Relaxed point defects in TeO3 (P21/m)

Each is one defect in a periodic cell, named by the atoms that it adds and removes. Nearby atoms may have rearranged, and its site needn't be the most stable one. Unless it was free, the lattice is the bulk crystal's, which may come from another functional.

Te in place of one O atom (O83Te29, charge +2), loosely relaxed in r2SCAN:
112
Lattice="7.174 -7.2608 -0.0892 7.174 7.2608 -0.0892 3.4216 0 13.3477" pbc="T T T"
Te 7.194 -7.213 -0.058
O 7.778 5.384 -0.059
O 6.436 -5.328 -0.013
O 6.59 1.802 0.025
O 8.55 -4.038 1.16
O 12.932 -0.491 1.245
O 5.96 -0.413 1.246
O 8.605 0.387 1.171
O 8.592 3.126 1.207
O 5.88 -3.098 1.297
O 5.859 4.004 1.281
Te 3.478 1.859 1.501
O 10.766 -3.456 2.28
O 3.731 -0.065 2.275
O 12.105 1.833 2.339
O 10.678 -0.547 2.474
O 5.138 1.86 2.519
O 10.676 4.154 2.494
O 8.346 -1.788 2.619
O 8.085 5.173 2.836
Te 12.429 0.044 2.942
O 9.52 -5.379 3.015
Te 5.299 -3.667 3.01
Te 8.808 -3.538 3.022
Te 8.963 0 2.994
Te 8.953 3.504 3.028
Te 1.473 -0.284 3.116
Te 5.494 -0.121 3.054
Te 5.549 3.764 3.123
O 9.581 1.753 3.341
O 7.113 -4.13 3.51
O 14.194 0.495 3.508
O 5.632 -1.881 3.623
O 12.739 -1.754 3.625
O 7.202 0.436 3.558
O 7.188 2.973 3.582
O 4.847 0.395 4.748
O 11.91 0.438 4.725
O 12.005 3.163 4.701
O 9.402 -3.23 4.758
O 9.334 -0.501 4.789
O 4.839 3.206 4.775
O 9.383 4.012 4.812
O 2.165 -0.435 4.856
O 8.551 -5.465 6.004
O 14.221 -0.459 6.033
O 8.536 1.79 6.043
O 7.064 -3.211 6.099
O 7.052 -0.469 6.128
O 7.059 4.052 6.122
O 11.905 -1.83 6.216
O 4.741 -1.834 6.271
Te 12.435 -0.011 6.534
Te 16.019 -0.022 6.518
Te 12.446 3.614 6.531
Te 8.85 -3.657 6.595
Te 12.453 -3.634 6.553
Te 5.274 -0.024 6.621
Te 8.855 -0.02 6.589
Te 8.861 3.599 6.61
O 12.989 1.8 6.825
O 5.803 1.8 6.885
O 10.663 -4.103 6.976
O 3.489 0.435 7.047
O 10.657 0.417 7.031
O 10.67 3.161 7.025
O 9.194 -1.845 7.087
O 9.191 5.425 7.104
O 12.892 -3.197 8.347
O 12.901 -0.444 8.334
O 15.541 0.428 8.291
O 8.35 -4.095 8.358
O 5.716 -3.207 8.417
O 5.713 -0.444 8.422
O 8.369 0.425 8.363
O 8.348 3.19 8.39
O 10.574 -3.208 9.645
O 4.951 1.823 9.643
O 12.105 1.8 9.575
O 10.599 -0.453 9.677
O 3.414 -0.418 9.738
O 10.579 4.06 9.671
O 8.269 -1.814 9.837
O 8.276 5.443 9.921
Te 12.375 -3.64 10.133
Te 12.408 -0.011 10.119
Te 16 -0.003 10.12
Te 12.384 3.622 10.122
Te 8.787 -3.624 10.163
Te 5.229 -0.002 10.214
Te 8.821 -0.01 10.176
Te 8.804 3.627 10.21
O 9.322 -5.431 10.52
O 9.336 1.809 10.511
O 14.206 0.402 10.632
O 7.015 -4.058 10.687
O 5.522 -1.833 10.737
O 12.692 -1.826 10.668
O 7.049 0.402 10.696
O 7.009 3.22 10.75
O 11.871 -4.076 11.939
O 11.968 0.434 11.936
O 11.945 3.146 11.922
O 9.131 -3.13 11.98
O 9.202 -0.365 12.036
O 16.405 -0.379 11.961
O 4.829 0.416 11.995
O 9.191 3.98 12.058
Te 10.499 -3.598 13.196
O 11.216 -1.831 13.188
Te 10.657 -0.001 13.219
Te 10.662 3.609 13.244

Te in place of one O atom (O83Te29, charge +4), loosely relaxed in r2SCAN:
112
Lattice="7.174 -7.2608 -0.0892 7.174 7.2608 -0.0892 3.4216 0 13.3477" pbc="T T T"
O 6.573 1.814 0.025
O 6.788 -5.513 0.28
O 8.672 -3.961 1.167
O 5.942 -0.429 1.239
O 8.613 0.407 1.151
O 8.615 3.21 1.152
O 5.961 -3.177 1.278
O 13.265 -0.481 1.287
O 5.886 4.055 1.255
Te 3.517 1.91 1.498
O 10.835 -3.41 2.286
O 3.712 -0.039 2.305
O 12.156 1.832 2.312
O 10.757 -0.493 2.407
O 10.753 4.148 2.447
O 5.181 1.879 2.499
O 8.418 -1.755 2.59
O 8.242 5.253 2.727
O 9.587 -5.324 3.037
Te 5.355 -3.666 3.02
Te 1.48 -0.181 3.033
Te 9.001 0.036 2.977
Te 12.472 0.089 2.988
Te 9.014 3.558 2.993
Te 8.866 -3.492 3.054
Te 5.513 -0.111 3.057
Te 5.579 3.778 3.115
O 9.617 1.793 3.288
O 7.173 -4.122 3.498
O 7.226 0.469 3.527
O 7.241 3.05 3.544
O 5.698 -1.878 3.599
O 12.831 -1.719 3.56
O 14.212 0.524 3.581
O 4.868 0.408 4.744
O 11.892 0.447 4.738
O 12.043 3.151 4.692
O 9.442 -3.176 4.784
O 9.354 -0.473 4.77
O 2.197 -0.397 4.753
O 4.87 3.224 4.762
O 9.411 4.039 4.785
O 8.57 -5.443 5.96
O 14.219 -0.468 6.015
O 8.542 1.797 6.033
O 7.083 -3.207 6.106
O 7.06 -0.464 6.132
O 7.07 4.054 6.117
O 11.921 -1.828 6.195
O 4.764 -1.834 6.254
Te 12.466 -3.631 6.549
Te 12.435 -0.007 6.54
Te 12.465 3.616 6.531
Te 8.852 7.247 6.507
Te 8.867 -3.646 6.61
Te 5.28 -0.022 6.616
Te 8.861 -0.009 6.593
Te 8.878 3.608 6.582
O 13.002 1.801 6.837
O 5.799 1.8 6.909
O 10.677 -4.097 6.991
O 3.482 0.42 7.032
O 10.656 0.428 7.043
O 10.684 3.17 7.007
O 9.204 5.445 7.046
O 9.202 -1.831 7.104
O 15.538 0.454 8.197
O 12.875 -0.458 8.332
O 8.362 -4.095 8.376
O 5.729 -3.194 8.423
O 12.889 -3.218 8.357
O 5.653 -0.45 8.439
O 8.32 0.407 8.382
O 8.363 3.183 8.366
O 12.037 1.815 9.579
O 10.564 -3.209 9.713
O 10.547 -0.457 9.66
O 4.889 1.799 9.723
O 10.569 4.065 9.651
O 8.226 5.434 9.848
O 8.241 -1.836 9.928
O 3.359 -0.478 9.908
Te 15.885 -0.003 9.99
Te 12.379 -3.626 10.139
Te 12.338 -0.007 10.099
Te 12.37 3.625 10.107
Te 8.775 -3.651 10.192
Te 5.194 -0.019 10.226
Te 8.776 -0.013 10.194
Te 8.796 3.625 10.178
O 9.286 -5.485 10.517
O 14.134 0.448 10.529
O 9.287 1.808 10.547
O 6.991 -4.061 10.709
O 12.675 -1.814 10.671
O 7.008 3.22 10.745
O 5.497 -1.82 10.77
O 6.984 0.401 10.761
O 16.055 -0.362 11.935
O 11.931 0.458 11.917
O 11.935 3.203 11.934
O 11.929 -4.113 11.962
O 9.187 -0.392 12.041
O 9.213 4.047 12.033
O 9.133 -3.37 12.073
O 4.695 0.434 12.114
Te 17.53 -0.058 12.974
O 11.217 -1.828 13.14
Te 10.605 -3.618 13.223
Te 10.645 0.001 13.219
Te 10.643 3.612 13.24
O 11.191 5.5 13.203

Te in place of one O atom (O83Te29, charge +6), loosely relaxed in r2SCAN:
112
Lattice="7.174 -7.2608 -0.0892 7.174 7.2608 -0.0892 3.4216 0 13.3477" pbc="T T T"
O 6.534 -5.455 -0.019
O 6.56 1.81 0.002
O 1.65 0.512 0.216
Te 2.607 2.138 0.308
O 8.502 -3.972 1.08
O 8.609 0.312 1.082
O 8.596 3.293 1.091
O 5.841 -0.483 1.166
O 13.287 -0.476 1.234
O 5.827 4.08 1.176
O 5.878 -3.167 1.282
O 10.706 -3.346 2.292
O 3.567 -0.436 2.446
O 10.793 -0.439 2.397
O 5.063 1.793 2.409
O 12.32 1.797 2.366
O 10.763 4.038 2.42
O 8.449 -1.832 2.608
O 8.448 5.463 2.582
O 9.47 -5.523 2.669
Te 9.003 0.006 2.936
Te 8.987 3.593 2.939
Te 5.436 -0.021 2.966
Te 12.578 -0.005 2.953
Te 5.42 3.608 2.98
Te 5.363 -3.655 3.061
Te 8.961 -3.568 3.078
O 9.553 1.803 3.222
Te 1.877 -0.127 3.258
O 7.212 0.438 3.438
O 14.465 0.45 3.379
O 7.219 -4.104 3.485
O 12.826 -1.835 3.458
O 7.205 3.178 3.452
O 5.678 -1.83 3.554
O 9.406 -0.466 4.746
O 12.114 0.449 4.712
O 4.858 0.454 4.717
O 4.863 3.168 4.74
O 12.046 3.152 4.721
O 9.386 4.087 4.746
O 9.511 -3.298 4.814
O 2.372 -0.422 4.988
O 8.552 1.807 6.03
O 8.619 -5.477 6.076
O 7.113 -3.221 6.116
O 7.089 -0.465 6.102
O 14.309 -0.441 6.09
O 7.09 4.068 6.11
O 4.788 -1.831 6.23
O 11.964 -1.82 6.172
Te 5.299 -0.009 6.507
Te 8.894 -0.006 6.547
Te 12.489 -0.009 6.537
Te 5.31 -3.645 6.62
Te 8.897 -3.643 6.618
Te 5.304 3.618 6.558
Te 8.894 3.621 6.551
Te 8.912 7.245 6.687
O 5.815 1.792 6.92
O 13.022 1.803 6.866
O 10.694 0.441 6.993
O 10.691 3.188 7.014
O 10.708 -4.058 7.057
O 9.227 -1.823 7.095
O 9.234 5.428 7.138
O 3.558 0.391 7.185
O 12.891 -3.211 8.309
O 12.937 -0.444 8.348
O 8.4 -4.108 8.387
O 5.742 -3.203 8.426
O 5.68 -0.528 8.364
O 8.317 0.427 8.364
O 15.743 0.484 8.406
O 8.355 3.21 8.366
O 11.963 1.803 9.543
O 10.548 -0.523 9.567
O 4.886 1.762 9.73
O 10.58 4.207 9.654
O 8.228 -1.809 9.84
O 8.318 5.496 9.865
O 10.58 -3.228 9.997
Te 12.428 -3.627 10.056
Te 5.358 -0.06 10.098
Te 8.825 -0.004 10.146
Te 12.289 -0.019 10.08
Te 8.827 3.636 10.148
Te 12.334 3.596 10.086
Te 8.696 -3.624 10.173
Te 15.777 0.046 10.231
O 9.314 1.815 10.514
O 9.216 -5.432 10.624
O 14.029 0.492 10.611
O 6.937 -4.08 10.683
O 5.584 -1.815 10.73
O 12.719 -1.843 10.655
O 7.016 3.211 10.739
O 7.001 0.448 10.821
O 3.617 -0.117 11.034
O 11.833 0.431 11.869
O 11.871 3.192 11.889
O 9.166 -0.399 11.977
O 9.151 4.022 11.995
O 12.017 -4.247 12.073
O 8.905 -3.25 12.05
O 15.863 -0.348 12.117
O 11.138 -1.88 13.041
Te 17.519 -0.057 12.966
O 11.148 5.501 13.064
Te 10.343 -3.578 13.167
Te 10.585 0.003 13.218
Te 10.587 3.617 13.217

Te in place of one O atom (O83Te29, charge +3, atomic moments summing to 0.9 μB), loosely relaxed in r2SCAN:
112
Lattice="7.174 -7.2608 -0.0892 7.174 7.2608 -0.0892 3.4216 0 13.3477" pbc="T T T"
O 6.574 1.806 0.022
O 6.657 -5.404 0.179
O 8.65 -3.962 1.159
O 5.95 -0.423 1.241
O 8.606 0.403 1.157
O 8.606 3.164 1.178
O 5.922 -3.126 1.282
O 13.12 -0.482 1.3
O 5.885 4.036 1.268
Te 3.505 1.903 1.5
O 10.816 -3.417 2.29
O 3.713 -0.041 2.289
O 12.133 1.84 2.331
O 10.718 -0.504 2.437
O 5.164 1.876 2.504
O 10.72 4.156 2.462
O 8.378 -1.757 2.612
O 8.18 5.231 2.765
O 9.566 -5.333 3.031
Te 5.333 -3.658 3.009
Te 8.847 -3.498 3.038
Te 8.981 0.032 2.984
Te 12.449 0.077 2.98
Te 8.99 3.544 3.004
Te 1.455 -0.205 3.063
Te 5.501 -0.108 3.051
Te 5.57 3.781 3.119
O 9.6 1.784 3.315
O 7.153 -4.123 3.486
O 7.212 0.467 3.536
O 5.665 -1.871 3.612
O 12.784 -1.732 3.606
O 14.194 0.517 3.591
O 7.222 3.029 3.563
O 4.858 0.408 4.742
O 11.888 0.447 4.742
O 12.037 3.16 4.691
O 9.429 -3.193 4.772
O 9.345 -0.479 4.778
O 2.183 -0.402 4.782
O 4.862 3.215 4.768
O 9.403 4.034 4.794
O 8.563 -5.448 5.977
O 14.222 -0.468 6.031
O 8.545 1.798 6.035
O 7.08 -3.207 6.098
O 7.061 -0.46 6.123
O 7.07 4.057 6.118
O 11.916 -1.827 6.208
O 4.759 -1.831 6.257
Te 12.465 -3.63 6.548
Te 12.437 -0.007 6.542
Te 16.025 -0.013 6.455
Te 12.462 3.618 6.527
Te 8.865 -3.647 6.603
Te 5.281 -0.02 6.611
Te 8.861 -0.009 6.589
Te 8.876 3.608 6.59
O 13.002 1.803 6.829
O 5.804 1.802 6.896
O 10.675 -4.096 6.982
O 3.488 0.43 7.028
O 10.658 0.424 7.045
O 10.683 3.168 7.009
O 9.199 -1.833 7.096
O 9.207 5.442 7.063
O 15.545 0.445 8.235
O 12.896 -3.205 8.349
O 12.892 -0.449 8.335
O 8.362 -4.094 8.366
O 5.727 -3.2 8.415
O 5.689 -0.447 8.421
O 8.344 0.415 8.371
O 8.364 3.187 8.373
O 12.073 1.807 9.571
O 10.571 -3.207 9.678
O 10.575 -0.455 9.667
O 4.926 1.814 9.673
O 10.577 4.061 9.657
O 3.391 -0.444 9.8
O 8.259 -1.827 9.888
O 8.255 5.437 9.873
Te 15.944 -0.004 10.042
Te 12.381 -3.631 10.132
Te 12.374 -0.008 10.11
Te 12.381 3.623 10.11
Te 8.786 -3.64 10.179
Te 5.216 -0.01 10.208
Te 8.8 -0.012 10.183
Te 8.803 3.625 10.191
O 9.306 -5.461 10.522
O 9.314 1.806 10.526
O 14.174 0.423 10.577
O 7.006 -4.062 10.693
O 5.509 -1.827 10.745
O 12.686 -1.819 10.668
O 7.019 0.399 10.723
O 7.012 3.22 10.742
O 11.901 -4.093 11.944
O 16.234 -0.371 11.937
O 11.949 0.449 11.925
O 11.942 3.162 11.921
O 9.129 -3.268 12.033
O 9.198 -0.384 12.035
O 4.766 0.433 12.028
O 9.204 4.009 12.041
Te 17.668 -0.029 13.067
Te 10.567 -3.597 13.211
O 11.225 -1.819 13.155
Te 10.65 0.003 13.217
Te 10.656 3.601 13.237
O 11.212 5.417 13.22

Te in place of one O atom (O83Te29, charge +5, atomic moments summing to 0.9 μB), loosely relaxed in r2SCAN:
112
Lattice="7.174 -7.2608 -0.0892 7.174 7.2608 -0.0892 3.4216 0 13.3477" pbc="T T T"
O 6.56 1.811 -0.005
Te 2.783 2.376 0.015
O 6.501 -5.374 0.113
O 2.026 0.728 0.122
O 8.596 -3.997 1.085
O 8.591 0.329 1.105
O 8.591 3.273 1.122
O 5.838 -0.464 1.172
O 13.032 -0.496 1.174
O 5.827 4.064 1.186
O 5.839 -3.103 1.311
O 10.729 -3.31 2.342
O 10.757 -0.444 2.432
O 5.072 1.803 2.412
O 12.263 1.809 2.398
O 10.754 4.046 2.448
O 3.562 -0.428 2.468
O 8.445 -1.847 2.63
O 8.454 5.485 2.62
Te 12.541 -0.005 2.947
O 9.54 -5.484 3.022
Te 5.418 -0.01 2.966
Te 8.976 -0.002 2.955
Te 5.412 3.62 2.993
Te 8.979 3.604 2.962
Te 5.357 -3.644 3.083
Te 8.978 -3.602 3.084
O 14.449 0.497 3.173
O 9.522 1.801 3.244
Te 1.886 -0.078 3.273
O 7.206 -4.099 3.455
O 12.839 -1.823 3.472
O 7.192 0.44 3.459
O 7.195 3.195 3.478
O 5.658 -1.813 3.581
O 4.828 0.455 4.723
O 12.132 0.458 4.718
O 4.851 3.168 4.749
O 12.047 3.15 4.741
O 9.469 -3.235 4.834
O 9.411 -0.453 4.76
O 9.392 4.068 4.772
O 2.326 -0.485 5.003
O 8.545 1.8 6.045
O 8.635 -5.484 6.061
O 7.104 -3.235 6.126
O 7.088 -0.464 6.075
O 14.302 -0.428 6.054
O 7.086 4.062 6.116
O 4.776 -1.842 6.24
O 11.957 -1.828 6.178
Te 5.298 -0.019 6.497
Te 12.487 -0.019 6.54
Te 12.48 3.609 6.549
Te 8.895 -3.651 6.619
Te 8.89 -0.017 6.554
Te 5.3 3.609 6.556
Te 8.888 3.611 6.569
Te 8.907 7.236 6.683
O 5.804 1.783 6.923
O 13.014 1.795 6.884
O 10.693 0.431 6.991
O 10.688 3.18 7.03
O 10.708 -4.072 7.055
O 9.212 -1.831 7.115
O 3.558 0.361 7.204
O 9.208 5.417 7.165
O 12.928 -3.238 8.299
O 5.748 -0.53 8.32
O 12.922 -0.47 8.343
O 8.38 -4.119 8.386
O 5.74 -3.202 8.444
O 8.336 0.418 8.359
O 15.675 0.475 8.37
O 8.358 3.174 8.377
O 10.559 -0.505 9.594
O 11.99 1.8 9.56
O 10.586 4.154 9.655
O 10.574 -3.238 9.826
O 8.241 -1.829 9.845
O 4.843 1.751 9.793
O 8.276 5.455 9.854
Te 12.404 -3.622 10.032
Te 5.311 -0.091 10.033
Te 8.816 -0.022 10.149
Te 12.319 -0.019 10.088
Te 12.35 3.594 10.11
Te 8.724 -3.647 10.177
Te 15.85 0.01 10.181
Te 8.827 3.63 10.156
O 9.286 1.803 10.529
O 9.244 -5.447 10.619
O 3.494 -0.361 10.58
O 14.078 0.467 10.571
O 6.959 -4.075 10.713
O 5.606 -1.816 10.743
O 12.696 -1.849 10.653
O 6.98 0.438 10.743
O 6.988 3.204 10.762
O 11.869 0.41 11.889
O 11.878 3.168 11.9
O 11.964 -4.155 12.014
O 9.017 -3.21 12.02
O 9.163 -0.394 11.988
O 9.146 4.002 12.005
O 15.905 -0.374 12.054
Te 17.487 -0.056 13.039
O 11.158 -1.864 13.099
O 11.154 5.464 13.112
Te 10.361 -3.56 13.249
Te 10.588 0.008 13.222
Te 10.598 3.614 13.232
